Relaxed structures from a DFT study of the surface groups on amorphous InGaZnO4 with 6.9 OH per nm²

They can include metastable forms, forms that only their symmetry keeps from distorting, and reference structures, such as a clean host or a free molecule. Many lattices were held, and may come from another functional. Learned potentials proposed many of the starting structures, and made any amorphous part.

A slab (12 Ga, 14 H, 12 In, 55 O and 12 Zn atoms), relaxed in r2SCAN+rVV10 with the first 49 atoms held:
105
Lattice="10.829 0 0 0.3179 10.7511 0 0 0 22" pbc="T T F"
H 6.159 1.301 4.788
H 9.985 6.903 4.75
O 6.706 1.677 5.482
H 1.831 8.44 5.487
O 10.09 6.826 5.7
O 8.868 9.608 5.8
H 6.772 5.285 5.884
O 2.513 8.651 6.131
H 3.297 10.146 6.311
O 6.423 4.947 6.713
Zn 3.717 7.121 6.652
Zn 6.086 3.032 6.78
O 2.601 5.678 6.766
Zn 0.766 6.134 6.838
Ga 9.493 8.29 6.821
In 7.698 0.346 6.874
O 3.888 10.652 6.912
O 5.386 7.717 7.192
O 0.259 7.92 7.801
O 4.489 2.702 7.864
Ga 4.83 9.322 7.923
O 7.258 2.042 8.019
O 1.716 3.176 7.993
Zn 1.709 9.127 7.986
H 9.552 5.044 8.146
O 6.345 10.305 8.126
In 2.622 1.39 8.152
O 10.501 5.272 8.197
O 8.415 7.617 8.2
In 3.377 4.463 8.328
In 6.727 6.307 8.395
O 9.246 10.389 8.537
O 0.994 0.127 8.631
O 3.435 8.629 8.993
In 5.629 1.426 9.35
O 4.987 5.459 9.332
Ga 10.218 0.599 9.431
O 8.09 4.944 9.369
O 9.913 2.411 9.484
Zn 8.079 2.971 9.499
In 7.68 9.351 9.533
In 0.573 3.853 9.64
In 10.23 7.105 9.588
O 3.678 0.929 9.87
O 2.184 5.177 9.933
Zn 4.381 7.154 10.131
O 6.287 7.765 10.135
O 6.467 2.804 10.714
Zn 2.419 8.977 10.718
O 0.565 8.512 10.629
O 6.587 0.076 10.729
O 1.54 2.363 10.872
O 10.403 5.534 10.971
Zn 5.663 4.572 11.056
Ga 8.674 4.974 11.195
O 8.775 8.316 11.189
O 9.952 0.353 11.279
Ga 2.896 1.199 11.619
O 3.295 7.319 11.655
Ga 7.126 7.547 11.847
Ga 10.278 9.342 11.84
O 8.9 3.289 11.965
In 2.289 5.435 12.036
O 7.175 5.711 11.978
O 3.04 10.11 12.081
In 10.754 2.181 12.204
In 6.545 1.267 12.355
O 4.25 4.612 12.424
O 4.451 1.649 12.646
O 6.001 8.508 12.934
Zn 4.101 8.612 12.897
O 1.642 1.353 13.217
O 0.953 4.081 13.291
Ga 4.722 3.244 13.536
O 1.304 6.62 13.588
O 10.824 9.638 13.584
O 7.444 0.058 13.83
O 6.595 2.941 13.789
Ga 8.4 3.357 13.78
Zn 1.914 10.305 13.935
H 1.86 7.289 14.045
O 9.757 2.124 14.228
O 8.383 7.929 14.17
O 9.105 4.945 14.321
Ga 7.034 9.192 14.315
Zn 9.247 0.317 14.508
Ga 0.191 5.373 14.517
O 2.923 8.688 14.492
In 1.473 2.57 14.867
Zn 10.3 8.417 14.973
O 3.606 3.184 15.05
Ga 8.453 6.413 15.26
H 3.404 8.764 15.325
H 3.691 3.947 15.635
O 10.281 6.693 15.725
O 1.415 0.674 15.778
O 6.066 9.066 15.857
O 0.962 4.303 15.96
O 9.974 10.032 16.117
H 0.641 0.411 16.297
O 7.031 6.14 16.31
H 5.982 9.902 16.324
H 6.564 6.981 16.424
H 0.48 4.353 16.791
H 9.32 9.947 16.816

A slab (12 Ga, 14 H, 12 In, 55 O and 12 Zn atoms), relaxed in rev-vdW-DF2 with the first 49 atoms held:
105
Lattice="10.829 0 0 0.3179 10.7511 0 0 0 22" pbc="T T F"
H 6.159 1.301 4.788
H 9.985 6.903 4.75
O 6.706 1.677 5.482
H 1.831 8.44 5.487
O 10.09 6.826 5.7
O 8.868 9.608 5.8
H 6.772 5.285 5.884
O 2.513 8.651 6.131
H 3.297 10.146 6.311
O 6.423 4.947 6.713
Zn 3.717 7.121 6.652
Zn 6.086 3.032 6.78
O 2.601 5.678 6.766
Zn 0.766 6.134 6.838
Ga 9.493 8.29 6.821
In 7.698 0.346 6.874
O 3.888 10.652 6.912
O 5.386 7.717 7.192
O 0.259 7.92 7.801
O 4.489 2.702 7.864
Ga 4.83 9.322 7.923
O 7.258 2.042 8.019
O 1.716 3.176 7.993
Zn 1.709 9.127 7.986
H 9.552 5.044 8.146
O 6.345 10.305 8.126
In 2.622 1.39 8.152
O 10.501 5.272 8.197
O 8.415 7.617 8.2
In 3.377 4.463 8.328
In 6.727 6.307 8.395
O 9.246 10.389 8.537
O 0.994 0.127 8.631
O 3.435 8.629 8.993
In 5.629 1.426 9.35
O 4.987 5.459 9.332
Ga 10.218 0.599 9.431
O 8.09 4.944 9.369
O 9.913 2.411 9.484
Zn 8.079 2.971 9.499
In 7.68 9.351 9.533
In 0.573 3.853 9.64
In 10.23 7.105 9.588
O 3.678 0.929 9.87
O 2.184 5.177 9.933
Zn 4.381 7.154 10.131
O 6.287 7.765 10.135
O 6.467 2.804 10.714
Zn 2.419 8.977 10.718
O 0.552 8.516 10.659
O 6.553 0.055 10.755
O 1.545 2.375 10.924
O 10.416 5.535 10.991
Zn 5.643 4.564 11.073
Ga 8.677 4.973 11.217
O 9.945 0.352 11.303
O 8.758 8.308 11.261
Ga 2.911 1.192 11.653
O 3.299 7.311 11.665
Ga 7.085 7.539 11.849
Ga 10.284 9.342 11.911
O 8.903 3.293 12.019
O 7.165 5.7 12.007
In 2.277 5.428 12.07
O 3.048 10.099 12.098
In 10.76 2.175 12.271
In 6.567 1.259 12.389
O 4.26 4.625 12.476
O 4.464 1.648 12.693
Zn 4.096 8.597 12.94
O 6.013 8.427 13.038
O 1.641 1.322 13.287
O 0.975 4.082 13.363
Ga 4.738 3.25 13.594
O 1.315 6.647 13.638
O 10.779 9.613 13.69
O 6.614 2.934 13.845
O 7.42 0.021 13.89
Ga 8.415 3.406 13.852
Zn 1.907 10.28 14.047
H 1.895 7.294 14.125
O 9.756 2.141 14.305
O 9.121 5.016 14.381
Ga 6.896 9.224 14.484
Zn 9.196 0.335 14.598
Ga 0.232 5.398 14.602
O 2.953 8.676 14.566
O 8.265 8.02 14.769
In 1.514 2.558 14.949
O 3.662 3.163 15.147
Zn 10.248 8.471 15.2
H 3.561 8.845 15.319
Ga 8.493 6.351 15.555
H 3.732 3.944 15.726
O 5.592 9.401 15.772
O 1.484 0.67 15.898
O 10.352 6.691 15.881
O 1.032 4.315 16.048
H 5.519 10.318 16.086
O 10.078 10.173 16.266
H 0.659 0.417 16.368
O 7.22 5.693 16.656
H 0.539 4.35 16.886
H 6.652 6.412 16.985
H 9.438 10.125 16.995

A slab (12 Ga, 14 H, 12 In, 55 O and 12 Zn atoms), relaxed in PBEsol with the first 49 atoms held:
105
Lattice="10.829 0 0 0.3179 10.7511 0 0 0 22" pbc="T T F"
H 6.159 1.301 4.788
H 9.985 6.903 4.75
O 6.706 1.677 5.482
H 1.831 8.44 5.487
O 10.09 6.826 5.7
O 8.868 9.608 5.8
H 6.772 5.285 5.884
O 2.513 8.651 6.131
H 3.297 10.146 6.311
O 6.423 4.947 6.713
Zn 3.717 7.121 6.652
Zn 6.086 3.032 6.78
O 2.601 5.678 6.766
Zn 0.766 6.134 6.838
Ga 9.493 8.29 6.821
In 7.698 0.346 6.874
O 3.888 10.652 6.912
O 5.386 7.717 7.192
O 0.259 7.92 7.801
O 4.489 2.702 7.864
Ga 4.83 9.322 7.923
O 7.258 2.042 8.019
O 1.716 3.176 7.993
Zn 1.709 9.127 7.986
H 9.552 5.044 8.146
O 6.345 10.305 8.126
In 2.622 1.39 8.152
O 10.501 5.272 8.197
O 8.415 7.617 8.2
In 3.377 4.463 8.328
In 6.727 6.307 8.395
O 9.246 10.389 8.537
O 0.994 0.127 8.631
O 3.435 8.629 8.993
In 5.629 1.426 9.35
O 4.987 5.459 9.332
Ga 10.218 0.599 9.431
O 8.09 4.944 9.369
O 9.913 2.411 9.484
Zn 8.079 2.971 9.499
In 7.68 9.351 9.533
In 0.573 3.853 9.64
In 10.23 7.105 9.588
O 3.678 0.929 9.87
O 2.184 5.177 9.933
Zn 4.381 7.154 10.131
O 6.287 7.765 10.135
O 6.467 2.804 10.714
Zn 2.419 8.977 10.718
O 0.566 8.512 10.629
O 6.573 0.071 10.737
O 1.538 2.359 10.886
O 10.41 5.535 10.97
Zn 5.672 4.572 11.052
Ga 8.681 4.974 11.19
O 8.772 8.313 11.198
O 9.946 0.352 11.279
Ga 2.902 1.189 11.625
O 3.293 7.312 11.648
Ga 7.119 7.536 11.841
Ga 10.284 9.343 11.84
O 8.911 3.304 11.983
In 2.304 5.414 12.047
O 7.182 5.704 11.984
O 3.051 10.097 12.085
In 10.757 2.175 12.224
In 6.542 1.246 12.374
O 4.276 4.618 12.434
O 4.453 1.641 12.655
Zn 4.102 8.597 12.894
O 6.001 8.461 12.962
O 1.645 1.323 13.226
O 0.958 4.055 13.319
Ga 4.731 3.238 13.536
O 1.381 6.566 13.64
O 10.811 9.62 13.593
O 6.603 2.916 13.8
Ga 8.405 3.357 13.795
O 7.388 0.023 13.892
Zn 1.903 10.283 13.965
H 1.932 7.28 14.08
O 9.735 2.086 14.22
O 8.392 7.909 14.263
O 9.12 4.904 14.438
Ga 7.011 9.136 14.366
Zn 9.203 0.289 14.498
O 2.912 8.649 14.479
Ga 0.235 5.351 14.566
In 1.513 2.536 14.885
Zn 10.288 8.415 15.006
O 3.638 3.165 15.068
H 3.416 8.719 15.312
Ga 8.489 6.391 15.363
H 3.679 3.966 15.621
O 1.432 0.639 15.8
O 10.337 6.689 15.759
O 5.989 8.952 15.872
O 1.026 4.27 16
O 10.069 10.072 16.12
H 0.58 0.367 16.217
H 5.97 9.754 16.42
O 7.11 6.219 16.484
H 6.629 7.078 16.486
H 0.505 4.271 16.821
H 9.46 10.012 16.874
